Relaxed structures from a DFT study of these cases:
- HfCl4 adsorbed on a full inhibitor layer of acetylacetone (enol) (bound by Hacac → C5H7O2* + H*; 2.6 per nm²) on bare C54-TiSi2(001)
- the reaction HfCl4 → HfCl3* + Cl* at a full inhibitor layer of acetylacetone (enol) (bound by Hacac → C5H7O2* + H*; 2.6 per nm²) on bare C54-TiSi2(001)
- HfCl4 adsorbed on a full inhibitor layer of acetylacetone (enol) (bound by Hacac → C5H7O2* + H*; 2.6 per nm²), less one molecule per cell, on bare C54-TiSi2(001)
- the reaction HfCl4 → HfCl3* + Cl* at a full inhibitor layer of acetylacetone (enol) (bound by Hacac → C5H7O2* + H*; 2.6 per nm²), less one molecule per cell, on bare C54-TiSi2(001)

They can include metastable forms and reference structures, such as a clean host or a free molecule. Learned potentials proposed many of the starting structures, and made any amorphous part.

A slab (C20H32O8Si64Ti32), relaxed in r2SCAN+rVV10 with the first 48 atoms held:
156
Lattice="12.5473 0 0 -1.763 12.492 0 0 0 25" pbc="T T F"
Si 4.962 0.254 6
Ti 2.242 0.781 6
Si 12.07 1.307 6
Si 9.447 1.816 6
Ti 6.727 2.342 6
Si 4.008 2.869 6
Si 1.384 3.377 6
Ti 11.212 3.904 6
Si 8.493 4.43 6
Si 5.869 4.939 6
Ti 3.15 5.465 6
Si 0.43 5.992 6
Si 10.354 6.5 6
Ti 7.634 7.027 6
Si 4.915 7.553 6
Si 2.292 8.062 6
Ti -0.428 8.588 6
Si 9.4 9.115 6
Si 6.776 9.623 6
Ti 4.057 10.15 6
Si 1.338 10.676 6
Si -1.286 11.184 6
Ti 8.542 11.711 6
Si 5.822 12.238 6
Ti 0 0 8.127
Si 9.828 0.527 8.127
Si 7.204 1.035 8.127
Ti 4.485 1.562 8.127
Si 1.765 2.088 8.127
Si 11.689 2.596 8.127
Ti 8.97 3.123 8.127
Si 6.25 3.65 8.127
Si 3.627 4.158 8.127
Ti 0.907 4.684 8.127
Si 10.735 5.211 8.127
Si 8.112 5.719 8.127
Ti 5.392 6.246 8.127
Si 2.673 6.773 8.127
Si 0.049 7.281 8.127
Ti 9.877 7.808 8.127
Si 7.158 8.334 8.127
Si 4.534 8.842 8.127
Ti 1.815 9.369 8.127
Si -0.905 9.896 8.127
Si 9.019 10.404 8.127
Ti 6.299 10.931 8.127
Si 3.58 11.457 8.127
Si 0.956 11.965 8.127
Si 3.607 0.459 10.234
Si 5.361 2.675 10.223
Si 1.781 5.802 10.229
Ti 3.611 7.798 10.209
Si 5.405 9.833 10.216
Ti 6.282 0.007 10.306
Si 0.919 1.014 10.289
Ti 10.751 1.556 10.308
Si 8.041 2.113 10.293
Ti 2.691 3.126 10.327
Si -0.004 3.59 10.255
Si 9.87 4.173 10.282
Ti 7.167 4.701 10.255
Si 4.449 5.253 10.337
Ti 11.639 6.244 10.327
Si 8.938 6.777 10.3
Si 6.344 7.279 10.275
Si 0.893 8.307 10.28
Si 10.814 8.87 10.262
Si 2.762 10.359 10.31
Ti 0.053 10.908 10.266
Si 9.867 11.454 10.276
Si 7.243 11.965 10.311
Ti 8.088 9.384 10.429
Si 5.79 1.537 12.249
Si 5.086 11.009 12.215
Si 3.209 1.599 12.263
Si 7.681 3.405 12.334
Si 2.258 4.695 12.258
Si -0.323 4.776 12.287
Si 11.043 7.687 12.332
Si -0.432 12.265 12.317
Si 11.196 0.205 12.431
Si 10.263 2.878 12.425
Si 6.7 5.966 12.402
Si 4.063 6.644 12.431
Si 3.194 9.029 12.373
Si 0.613 9.632 12.398
Ti 5.85 8.553 12.47
Ti 10.431 10.199 12.529
Ti 2.353 11.702 12.544
Ti 8.462 0.807 12.556
Ti 0.493 2.319 12.557
Ti 4.882 3.904 12.552
Ti 9.411 5.449 12.557
Ti 1.363 7.075 12.593
Si 8.505 7.983 12.557
Si 7.567 10.784 12.639
H 11.777 1.144 13.604
H 9.777 1.928 13.619
H 6.14 5.019 13.581
H 1.081 10.616 13.601
O 7.641 8.438 14.023
O 7.63 0.652 14.343
O 1.256 2.67 14.348
O 4.011 3.694 14.328
O 3.159 12.078 14.323
H -0.619 5.431 14.44
H 5.221 9.283 14.429
C 7.402 9.843 14.435
O 10.307 10.181 14.392
O 9.521 5.517 14.576
O 1.113 7.107 14.564
C 5.992 9.805 15.026
C 11.632 6.2 15.151
H 5.599 10.81 15.184
C 0.07 7.167 15.321
C 10.249 6.208 15.377
C 9.607 10.62 15.422
C 4.889 0.169 15.459
H 2.873 0.791 15.529
C 7.259 1.058 15.496
C 1.3 3.158 15.528
C 3.678 4.044 15.51
C 8.277 10.411 15.495
H -0.244 9.222 15.587
H 8.42 2.82 15.701
H 11.737 3.338 15.736
H 4.916 5.744 15.771
C 5.991 0.814 16.044
H 9.383 8.026 16.047
H 6.024 9.269 15.98
H -1.579 12.148 15.957
C 3.556 0.188 16.14
C 2.424 3.784 16.086
C 8.261 1.882 16.248
C -0.001 8.356 16.214
H 1.379 11.668 16.163
H 9.223 1.362 16.259
C 0.044 3.014 16.337
H 5.654 4.233 16.275
C 4.717 4.797 16.285
C 9.528 7.002 16.413
H 7.765 10.799 16.371
C 10.4 11.355 16.455
H -0.116 1.955 16.563
H 8.537 6.575 16.559
H 0.985 8.531 16.647
H -1.42 10.7 16.941
H 5.817 1.235 17.026
H -0.749 8.267 16.998
H 3.596 0.604 17.145
H 2.295 4.147 17.098
H 9.756 11.792 17.218
H 7.945 2.106 17.265
H 0.076 3.579 17.267
H 4.415 4.999 17.311
H 10.069 7.044 17.357

A slab (C20Cl4H32HfO8Si64Ti32), relaxed in r2SCAN+rVV10 with the first 48 atoms held:
161
Lattice="12.5473 0 0 -1.763 12.492 0 0 0 30" pbc="T T F"
Si 4.962 0.254 6
Ti 2.242 0.781 6
Si 12.07 1.307 6
Si 9.447 1.816 6
Ti 6.727 2.342 6
Si 4.008 2.869 6
Si 1.384 3.377 6
Ti 11.212 3.904 6
Si 8.493 4.43 6
Si 5.869 4.939 6
Ti 3.15 5.465 6
Si 0.43 5.992 6
Si 10.354 6.5 6
Ti 7.634 7.027 6
Si 4.915 7.553 6
Si 2.292 8.062 6
Ti -0.428 8.588 6
Si 9.4 9.115 6
Si 6.776 9.623 6
Ti 4.057 10.15 6
Si 1.338 10.676 6
Si -1.286 11.184 6
Ti 8.542 11.711 6
Si 5.822 12.238 6
Ti 0 0 8.127
Si 9.828 0.527 8.127
Si 7.204 1.035 8.127
Ti 4.485 1.562 8.127
Si 1.765 2.088 8.127
Si 11.689 2.596 8.127
Ti 8.97 3.123 8.127
Si 6.25 3.65 8.127
Si 3.627 4.158 8.127
Ti 0.907 4.684 8.127
Si 10.735 5.211 8.127
Si 8.112 5.719 8.127
Ti 5.392 6.246 8.127
Si 2.673 6.773 8.127
Si 0.049 7.281 8.127
Ti 9.877 7.808 8.127
Si 7.158 8.334 8.127
Si 4.534 8.842 8.127
Ti 1.815 9.369 8.127
Si -0.905 9.896 8.127
Si 9.019 10.404 8.127
Ti 6.299 10.931 8.127
Si 3.58 11.457 8.127
Si 0.956 11.965 8.127
Si 3.616 0.456 10.226
Si 5.366 2.674 10.222
Si 0.013 3.601 10.22
Si 1.791 5.779 10.215
Ti 3.602 7.796 10.193
Si 10.771 8.896 10.224
Si 5.406 9.784 10.239
Si 0.917 1.041 10.258
Si 8.034 2.112 10.29
Ti 2.695 3.13 10.31
Si 9.882 4.165 10.33
Ti 7.183 4.695 10.269
Si 4.463 5.223 10.299
Ti 11.643 6.259 10.314
Si 8.931 6.789 10.309
Si 6.322 7.285 10.308
Si 0.888 8.324 10.251
Si 2.774 10.355 10.31
Ti 0.024 10.929 10.285
Si 9.844 11.502 10.284
Si 7.233 11.943 10.315
Ti 4.53 12.462 10.335
Ti 10.747 1.564 10.416
Ti 8.093 9.386 10.441
Si 5.759 1.539 12.244
Si 3.208 1.582 12.246
Si -0.422 4.726 12.246
Si 2.152 4.651 12.247
Si 3.972 6.511 12.321
Si 11.118 7.753 12.262
Si 5.216 10.941 12.255
Si -0.536 12.341 12.306
Si 7.808 3.401 12.36
Si 6.681 5.926 12.42
Si 3.127 9.006 12.358
Si 0.619 9.629 12.386
Ti 10.399 10.181 12.449
Ti 8.337 0.773 12.508
Ti 0.634 2.407 12.483
Ti 1.271 7.056 12.486
Si 8.504 7.967 12.531
Ti 2.332 11.686 12.526
Si 11.184 0.204 12.641
Si 10.331 2.904 12.602
Ti 4.824 3.898 12.553
Ti 9.546 5.542 12.599
Ti 5.745 8.412 12.668
Si 7.749 10.887 12.711
H 6.077 4.97 13.562
H 1.034 10.598 13.607
H 11.215 0.56 14.115
H 10.469 2.658 14.081
O 7.585 8.605 14.158
O 7.612 0.826 14.342
O 1.162 2.51 14.336
O 3.952 3.635 14.331
O 0.747 6.863 14.318
O 3.155 12.028 14.269
O 10.488 5.599 14.382
O 10.554 10.076 14.363
C 7.642 10.096 14.582
H 5.453 10.531 14.691
Cl 5.047 7.803 15.078
C 6.358 10.536 15.293
C 7.216 1.001 15.542
C 10.979 5.271 15.514
C 0.69 6.468 15.534
C 10.03 10.185 15.518
C 3.138 12.452 15.475
C 1.399 2.546 15.588
C 3.724 3.58 15.585
H 6.578 11.552 15.601
H 2.801 0.075 15.692
Cl 7.541 5.736 15.657
C 8.652 10.142 15.695
H 9.49 3.792 15.756
H 11.919 2.05 16.007
H 2.761 6.328 15.959
C 5.963 0.641 16.069
H 9.206 1.565 16.056
C -0.35 5.716 16.064
C 2.55 3.076 16.171
H 5.751 3.638 16.19
Hf 7.488 8.018 16.207
H 6.116 10.01 16.228
C 1.889 12.16 16.247
H 4.917 5.165 16.334
H 2.073 7.89 16.298
H 1.747 11.076 16.295
C 10.184 4.343 16.377
C 1.876 6.818 16.374
H -0.854 11.128 16.42
H 0.537 0.827 16.474
C 8.206 1.625 16.483
C 0.356 1.907 16.454
C 4.802 4.088 16.484
H 7.959 2.681 16.628
H 8.318 10.566 16.643
C 10.98 10.336 16.658
H -1.002 9.406 16.764
H 10.836 3.661 16.92
H 5.822 0.905 17.11
H 9.619 4.924 17.109
H -0.198 5.402 17.089
H 3.664 0.083 17.253
H 2.555 3.064 17.253
H 1.756 6.533 17.418
H 8.185 1.146 17.463
H 0.378 2.277 17.479
H 4.602 3.89 17.535
Cl 9.44 7.598 17.536
H 10.475 10.54 17.599
Cl 6.185 8.359 18.167

A slab (C15Cl4H24HfO6Si64Ti32), relaxed in r2SCAN+rVV10 with the first 48 atoms held:
146
Lattice="12.5473 0 0 -1.763 12.492 0 0 0 25" pbc="T T F"
Si 4.962 0.254 6
Ti 2.242 0.781 6
Si 12.07 1.307 6
Si 9.447 1.816 6
Ti 6.727 2.342 6
Si 4.008 2.869 6
Si 1.384 3.377 6
Ti 11.212 3.904 6
Si 8.493 4.43 6
Si 5.869 4.939 6
Ti 3.15 5.465 6
Si 0.43 5.992 6
Si 10.354 6.5 6
Ti 7.634 7.027 6
Si 4.915 7.553 6
Si 2.292 8.062 6
Ti -0.428 8.588 6
Si 9.4 9.115 6
Si 6.776 9.623 6
Ti 4.057 10.15 6
Si 1.338 10.676 6
Si -1.286 11.184 6
Ti 8.542 11.711 6
Si 5.822 12.238 6
Ti 0 0 8.127
Si 9.828 0.527 8.127
Si 7.204 1.035 8.127
Ti 4.485 1.562 8.127
Si 1.765 2.088 8.127
Si 11.689 2.596 8.127
Ti 8.97 3.123 8.127
Si 6.25 3.65 8.127
Si 3.627 4.158 8.127
Ti 0.907 4.684 8.127
Si 10.735 5.211 8.127
Si 8.112 5.719 8.127
Ti 5.392 6.246 8.127
Si 2.673 6.773 8.127
Si 0.049 7.281 8.127
Ti 9.877 7.808 8.127
Si 7.158 8.334 8.127
Si 4.534 8.842 8.127
Ti 1.815 9.369 8.127
Si -0.905 9.896 8.127
Si 9.019 10.404 8.127
Ti 6.299 10.931 8.127
Si 3.58 11.457 8.127
Si 0.956 11.965 8.127
Si 3.594 0.462 10.238
Si 5.373 2.661 10.236
Si 0.016 3.6 10.238
Si 1.797 5.782 10.215
Ti 3.61 7.802 10.219
Si 10.762 8.934 10.239
Si 5.415 9.81 10.229
Si 0.899 1.04 10.283
Ti 10.736 1.556 10.287
Si 8.049 2.097 10.297
Ti 2.694 3.13 10.323
Si 9.887 4.17 10.297
Ti 7.176 4.698 10.293
Si 4.457 5.248 10.331
Ti 11.653 6.265 10.317
Si 8.93 6.792 10.342
Si 6.339 7.288 10.308
Si 0.881 8.336 10.268
Ti 8.089 9.37 10.278
Si 2.766 10.362 10.312
Ti 0.014 10.938 10.309
Si 9.827 11.474 10.298
Si 7.239 11.935 10.339
Ti 4.513 12.486 10.328
Si 5.002 10.955 12.248
Si 5.764 1.508 12.27
Si 3.203 1.6 12.272
Si 2.251 4.685 12.251
Si -0.306 4.78 12.255
Si 11.153 7.79 12.261
Si 10.356 2.942 12.36
Si 7.73 3.353 12.368
Si 4.065 6.59 12.411
Si 3.098 9.003 12.386
Si 0.564 9.639 12.442
Si -0.523 12.346 12.359
Si 11.175 0.319 12.48
Ti 0.565 2.39 12.526
Si 6.752 5.925 12.495
Ti 1.287 7.048 12.503
Si 8.55 8.15 12.509
Ti 10.279 10.193 12.542
Si 7.649 10.588 12.463
Ti 2.314 11.69 12.542
Ti 8.489 0.823 12.566
Ti 4.88 3.897 12.557
Ti 9.58 5.504 12.573
Ti 5.865 8.567 12.572
H 10.192 0.676 13.691
H 6.201 5.024 13.683
H 0.956 10.544 13.678
O 7.492 0.576 14.276
O 1.204 2.598 14.346
O 4.013 3.659 14.321
O 10.377 5.67 14.349
O 0.664 6.844 14.322
O 3.055 11.925 14.326
Hf 8.105 9.433 14.937
Cl 5.743 8.582 15.035
Cl 10.519 10.237 14.972
C 7.138 0.917 15.452
C 10.771 5.468 15.549
C 3.11 12.304 15.546
C 1.453 2.636 15.599
H 7.936 2.842 15.614
C 3.782 3.673 15.575
C 0.551 6.523 15.551
H 1.03 12.482 15.915
H 9.074 1.56 16.018
H 2.612 6.337 16.006
C 5.952 0.509 16.087
C 8.039 1.886 16.139
H 9.985 3.607 16.122
H 5.108 5.264 16.064
C -0.555 5.875 16.108
H 0.184 1.033 16.179
C 2.617 3.164 16.174
H 8.814 4.924 16.176
H 11.996 2.621 16.292
H 5.769 3.66 16.321
H 1.947 7.929 16.314
H 1.708 10.926 16.347
Cl 7.573 11.305 16.286
C 4.862 4.262 16.43
C 9.846 4.656 16.397
C 1.735 6.86 16.403
Cl 8.71 7.685 16.418
C 1.9 12.001 16.373
C 0.376 2.07 16.473
H 5.847 0.815 17.119
H 7.806 2.025 17.193
H -0.458 5.65 17.162
H 2.618 3.182 17.257
H 1.595 6.597 17.449
H 2.001 12.333 17.404
H 0.622 2.11 17.532
H 4.589 4.314 17.482
H 10.042 4.769 17.461

A slab (C15Cl4H24HfO6Si64Ti32), relaxed in r2SCAN+rVV10 with the first 48 atoms held:
146
Lattice="12.5473 0 0 -1.763 12.492 0 0 0 25" pbc="T T F"
Si 4.962 0.254 6
Ti 2.242 0.781 6
Si 12.07 1.307 6
Si 9.447 1.816 6
Ti 6.727 2.342 6
Si 4.008 2.869 6
Si 1.384 3.377 6
Ti 11.212 3.904 6
Si 8.493 4.43 6
Si 5.869 4.939 6
Ti 3.15 5.465 6
Si 0.43 5.992 6
Si 10.354 6.5 6
Ti 7.634 7.027 6
Si 4.915 7.553 6
Si 2.292 8.062 6
Ti -0.428 8.588 6
Si 9.4 9.115 6
Si 6.776 9.623 6
Ti 4.057 10.15 6
Si 1.338 10.676 6
Si -1.286 11.184 6
Ti 8.542 11.711 6
Si 5.822 12.238 6
Ti 0 0 8.127
Si 9.828 0.527 8.127
Si 7.204 1.035 8.127
Ti 4.485 1.562 8.127
Si 1.765 2.088 8.127
Si 11.689 2.596 8.127
Ti 8.97 3.123 8.127
Si 6.25 3.65 8.127
Si 3.627 4.158 8.127
Ti 0.907 4.684 8.127
Si 10.735 5.211 8.127
Si 8.112 5.719 8.127
Ti 5.392 6.246 8.127
Si 2.673 6.773 8.127
Si 0.049 7.281 8.127
Ti 9.877 7.808 8.127
Si 7.158 8.334 8.127
Si 4.534 8.842 8.127
Ti 1.815 9.369 8.127
Si -0.905 9.896 8.127
Si 9.019 10.404 8.127
Ti 6.299 10.931 8.127
Si 3.58 11.457 8.127
Si 0.956 11.965 8.127
Si 3.597 0.474 10.233
Si 5.373 2.667 10.231
Si 0.016 3.595 10.239
Si 1.797 5.772 10.211
Ti 3.596 7.812 10.239
Si 10.746 8.942 10.233
Si 5.416 9.811 10.228
Ti 6.279 0.007 10.317
Si 0.907 1.033 10.291
Ti 10.736 1.555 10.289
Si 8.051 2.101 10.292
Ti 2.692 3.129 10.312
Si 9.887 4.169 10.293
Ti 7.177 4.698 10.287
Si 4.458 5.242 10.318
Ti 11.653 6.263 10.317
Si 8.93 6.789 10.342
Si 6.331 7.286 10.3
Si 0.878 8.346 10.287
Ti 8.084 9.369 10.272
Si 2.765 10.385 10.285
Si 9.827 11.476 10.295
Si 7.233 11.936 10.333
Ti 0.017 10.932 10.366
Si 2.256 4.668 12.243
Si 11.229 7.837 12.25
Si 5.01 10.964 12.239
Si 5.774 1.521 12.26
Si 3.2 1.612 12.261
Si -0.304 4.781 12.253
Si 10.353 2.946 12.357
Si 7.722 3.354 12.361
Si 4.086 6.552 12.386
Si 3.037 9.096 12.365
Si 7.605 10.578 12.446
Si -0.554 12.355 12.383
Si 11.152 0.303 12.476
Ti 0.573 2.392 12.534
Si 6.763 5.927 12.488
Ti 1.289 7.012 12.492
Si 8.528 8.133 12.491
Ti 10.214 10.19 12.548
Ti 2.417 11.758 12.497
Ti 8.488 0.825 12.558
Ti 4.893 3.911 12.55
Ti 9.578 5.503 12.558
Ti 5.841 8.558 12.556
Si 0.553 9.617 12.594
H 10.178 0.671 13.698
H 6.246 5.044 13.7
H 0.481 9.981 14.055
O 7.424 0.57 14.25
O 4.019 3.675 14.309
O 10.38 5.702 14.324
O 0.693 6.837 14.318
O 2.899 11.909 14.349
O 1.208 2.619 14.361
Hf 8.02 9.421 14.925
Cl 5.665 8.536 15.006
Cl 10.39 10.281 14.988
C 7.048 0.964 15.401
H 7.924 2.862 15.49
C 10.758 5.514 15.533
C 2.994 12.37 15.541
C 1.447 2.73 15.611
C 3.763 3.791 15.553
C 0.52 6.613 15.561
H 0.904 12.447 15.889
C 5.842 0.601 16.031
H 8.979 1.562 16.031
H 4.983 5.481 15.977
C 7.954 1.937 16.076
H 9.989 3.633 16.07
H 8.806 4.937 16.146
C -0.596 5.972 16.111
H 2.558 6.509 16.148
H 0.114 1.185 16.2
C 2.595 3.311 16.168
H 5.76 3.939 16.266
H 1.848 8.107 16.26
Cl 7.41 11.27 16.272
H 12.014 2.807 16.368
C 4.813 4.475 16.375
C 9.841 4.676 16.364
C 1.651 7.047 16.441
Cl 8.633 7.675 16.403
C 1.804 12.106 16.409
C 0.368 2.204 16.507
H 1.694 11.027 16.548
H 5.733 0.959 17.046
H 7.675 2.15 17.107
H 2.576 3.404 17.246
H -0.527 5.795 17.176
H 3.639 0.099 17.38
H 4.549 4.542 17.429
H 10.032 4.772 17.431
H 1.455 6.882 17.498
H 0.646 2.217 17.559

A slab (C15H24O6Si64Ti32), relaxed in r2SCAN+rVV10 with the first 48 atoms held:
141
Lattice="12.5473 0 0 -1.763 12.492 0 0 0 25" pbc="T T F"
Si 4.962 0.254 6
Ti 2.242 0.781 6
Si 12.07 1.307 6
Si 9.447 1.816 6
Ti 6.727 2.342 6
Si 4.008 2.869 6
Si 1.384 3.377 6
Ti 11.212 3.904 6
Si 8.493 4.43 6
Si 5.869 4.939 6
Ti 3.15 5.465 6
Si 0.43 5.992 6
Si 10.354 6.5 6
Ti 7.634 7.027 6
Si 4.915 7.553 6
Si 2.292 8.062 6
Ti -0.428 8.588 6
Si 9.4 9.115 6
Si 6.776 9.623 6
Ti 4.057 10.15 6
Si 1.338 10.676 6
Si -1.286 11.184 6
Ti 8.542 11.711 6
Si 5.822 12.238 6
Ti 0 0 8.127
Si 9.828 0.527 8.127
Si 7.204 1.035 8.127
Ti 4.485 1.562 8.127
Si 1.765 2.088 8.127
Si 11.689 2.596 8.127
Ti 8.97 3.123 8.127
Si 6.25 3.65 8.127
Si 3.627 4.158 8.127
Ti 0.907 4.684 8.127
Si 10.735 5.211 8.127
Si 8.112 5.719 8.127
Ti 5.392 6.246 8.127
Si 2.673 6.773 8.127
Si 0.049 7.281 8.127
Ti 9.877 7.808 8.127
Si 7.158 8.334 8.127
Si 4.534 8.842 8.127
Ti 1.815 9.369 8.127
Si -0.905 9.896 8.127
Si 9.019 10.404 8.127
Ti 6.299 10.931 8.127
Si 3.58 11.457 8.127
Si 0.956 11.965 8.127
Si 3.613 0.458 10.24
Si 5.378 2.663 10.233
Si 0.017 3.6 10.244
Si 1.789 5.79 10.217
Ti 3.597 7.813 10.242
Si 10.763 8.917 10.206
Si 5.398 9.836 10.218
Si 0.922 1.03 10.288
Ti 10.747 1.548 10.321
Si 8.064 2.091 10.296
Ti 2.698 3.13 10.321
Si 9.879 4.175 10.281
Ti 7.179 4.698 10.298
Ti 11.646 6.262 10.32
Si 8.929 6.786 10.331
Si 6.331 7.278 10.26
Si 0.883 8.344 10.301
Ti 8.085 9.373 10.253
Si 2.764 10.373 10.309
Si 9.841 11.479 10.256
Si 7.232 11.93 10.333
Ti 4.531 12.485 10.339
Si 4.45 5.262 10.354
Ti 0.02 10.933 10.362
Si 2.271 4.683 12.242
Si 11.203 7.837 12.244
Si 5.781 1.52 12.262
Si 3.204 1.6 12.265
Si -0.31 4.786 12.259
Si 5.098 10.951 12.275
Si 10.33 2.982 12.353
Si 7.721 3.34 12.362
Si 8.571 8.14 12.444
Ti 5.85 8.54 12.39
Si 3.085 9.062 12.426
Ti 10.265 10.184 12.379
Si 7.658 10.585 12.449
Si -0.574 12.35 12.388
Si 11.1 0.178 12.489
Ti 0.568 2.398 12.517
Ti 9.533 5.509 12.53
Si 6.666 5.968 12.46
Si 4.027 6.663 12.471
Ti 1.267 7.005 12.525
Ti 2.439 11.752 12.509
Ti 8.506 0.823 12.574
Ti 4.89 3.883 12.555
Si 0.515 9.625 12.586
H 10.211 0.676 13.727
H 6.172 5.021 13.652
H 0.264 9.964 14.057
O 7.562 0.575 14.333
O 3.971 3.69 14.319
O 10.182 5.87 14.335
O 0.534 6.874 14.336
O 1.138 2.705 14.36
O 2.986 11.988 14.364
C 7.156 1.034 15.448
C 4.789 0.09 15.497
H 8.241 2.847 15.532
C 1.218 3.239 15.52
C 3.656 3.98 15.519
C 10.282 6.386 15.506
C 0.184 7.135 15.533
H 2.755 0.63 15.675
H 11.751 3.851 15.711
H 8.312 7.096 15.779
H 5.045 5.543 15.893
H 1.731 8.544 15.88
C 5.895 0.773 16.017
C 2.381 3.786 16.079
C 11.444 6.93 16.066
H 9.085 1.48 16.232
C 8.104 1.956 16.157
C 3.498 0.073 16.257
C -0.069 3.269 16.287
H 5.622 3.943 16.324
C 4.744 4.595 16.35
H 8.537 5.423 16.262
C 9.002 6.412 16.287
H 1.369 11.538 16.333
H 12.079 2.254 16.366
C 1.269 7.701 16.4
H 2.05 6.944 16.526
H 5.732 1.22 16.989
H 7.755 2.252 17.145
H 2.272 4.135 17.098
H 11.328 7.264 17.088
H 3.581 0.515 17.248
H 0.036 3.705 17.279
H 9.137 6.737 17.316
H 4.443 4.768 17.381
H 0.911 8.016 17.379

A slab (C15H24O6Si64Ti32), relaxed in r2SCAN+rVV10 with the first 48 atoms held:
141
Lattice="12.5473 0 0 -1.763 12.492 0 0 0 25" pbc="T T F"
Si 4.962 0.254 6
Ti 2.242 0.781 6
Si 12.07 1.307 6
Si 9.447 1.816 6
Ti 6.727 2.342 6
Si 4.008 2.869 6
Si 1.384 3.377 6
Ti 11.212 3.904 6
Si 8.493 4.43 6
Si 5.869 4.939 6
Ti 3.15 5.465 6
Si 0.43 5.992 6
Si 10.354 6.5 6
Ti 7.634 7.027 6
Si 4.915 7.553 6
Si 2.292 8.062 6
Ti -0.428 8.588 6
Si 9.4 9.115 6
Si 6.776 9.623 6
Ti 4.057 10.15 6
Si 1.338 10.676 6
Si -1.286 11.184 6
Ti 8.542 11.711 6
Si 5.822 12.238 6
Ti 0 0 8.127
Si 9.828 0.527 8.127
Si 7.204 1.035 8.127
Ti 4.485 1.562 8.127
Si 1.765 2.088 8.127
Si 11.689 2.596 8.127
Ti 8.97 3.123 8.127
Si 6.25 3.65 8.127
Si 3.627 4.158 8.127
Ti 0.907 4.684 8.127
Si 10.735 5.211 8.127
Si 8.112 5.719 8.127
Ti 5.392 6.246 8.127
Si 2.673 6.773 8.127
Si 0.049 7.281 8.127
Ti 9.877 7.808 8.127
Si 7.158 8.334 8.127
Si 4.534 8.842 8.127
Ti 1.815 9.369 8.127
Si -0.905 9.896 8.127
Si 9.019 10.404 8.127
Ti 6.299 10.931 8.127
Si 3.58 11.457 8.127
Si 0.956 11.965 8.127
Si 3.617 0.454 10.237
Si 5.37 2.669 10.229
Si 0.025 3.598 10.24
Si 1.792 5.791 10.215
Ti 3.601 7.813 10.238
Si 10.771 8.9 10.205
Si 5.398 9.836 10.217
Si 0.941 1.024 10.284
Si 8.065 2.102 10.283
Ti 2.703 3.13 10.318
Si 9.88 4.158 10.286
Ti 7.175 4.698 10.293
Ti 11.65 6.256 10.322
Si 8.935 6.771 10.323
Si 6.327 7.277 10.26
Si 0.888 8.342 10.301
Ti 8.091 9.373 10.276
Si 2.764 10.367 10.31
Si 9.848 11.478 10.263
Si 7.22 11.955 10.301
Ti 4.529 12.483 10.334
Ti 10.761 1.535 10.361
Si 4.452 5.263 10.353
Ti 0.02 10.929 10.352
Si 2.276 4.685 12.238
Si 11.205 7.822 12.247
Si 5.739 1.518 12.25
Si 3.184 1.581 12.262
Si -0.319 4.774 12.257
Si 5.075 10.934 12.275
Si 10.289 2.97 12.365
Si 7.694 3.335 12.352
Si 8.584 8.073 12.427
Ti 5.861 8.54 12.387
Si 3.088 9.057 12.423
Ti 10.265 10.161 12.363
Si 7.629 10.719 12.414
Si -0.631 12.323 12.38
Ti 8.364 0.769 12.518
Ti 0.609 2.417 12.509
Ti 9.524 5.488 12.53
Si 6.665 5.97 12.452
Si 4.026 6.673 12.472
Ti 1.268 7.005 12.525
Ti 2.443 11.747 12.507
Si 11.132 0.18 12.645
Ti 4.89 3.891 12.55
Si 0.513 9.639 12.578
H 6.183 5.018 13.647
H 0.253 9.971 14.05
H 10.965 0.611 14.094
O 7.689 0.589 14.346
O 3.975 3.696 14.316
O 10.178 5.843 14.338
O 0.521 6.86 14.33
O 1.154 2.707 14.359
O 3.041 12.017 14.35
C 4.854 0.136 15.472
C 7.274 0.973 15.492
C 1.227 3.24 15.519
C 3.655 4.01 15.509
C 10.288 6.32 15.522
C 0.183 7.09 15.537
H 2.85 0.783 15.613
H 8.562 2.635 15.73
H 11.756 3.831 15.726
H 5.02 5.601 15.841
H 8.287 6.928 15.835
H 1.661 8.562 15.935
C 5.986 0.769 16.009
C 2.383 3.807 16.074
C 11.453 6.861 16.082
C 3.553 0.191 16.212
C 8.281 1.74 16.297
H 12.099 2.224 16.347
C -0.058 3.244 16.29
H 5.62 4.022 16.318
C 4.732 4.662 16.325
H 8.612 5.273 16.32
C 9.025 6.286 16.329
H 1.367 11.678 16.287
H 9.19 1.142 16.399
H 2.102 6.936 16.425
C 1.273 7.651 16.401
H 5.828 1.197 16.991
H 2.271 4.164 17.09
H 11.35 7.164 17.116
H 3.64 0.637 17.201
H 7.915 2.026 17.281
H 0.045 3.663 17.289
H 4.427 4.858 17.351
H 9.164 6.62 17.355
H 0.945 7.864 17.416
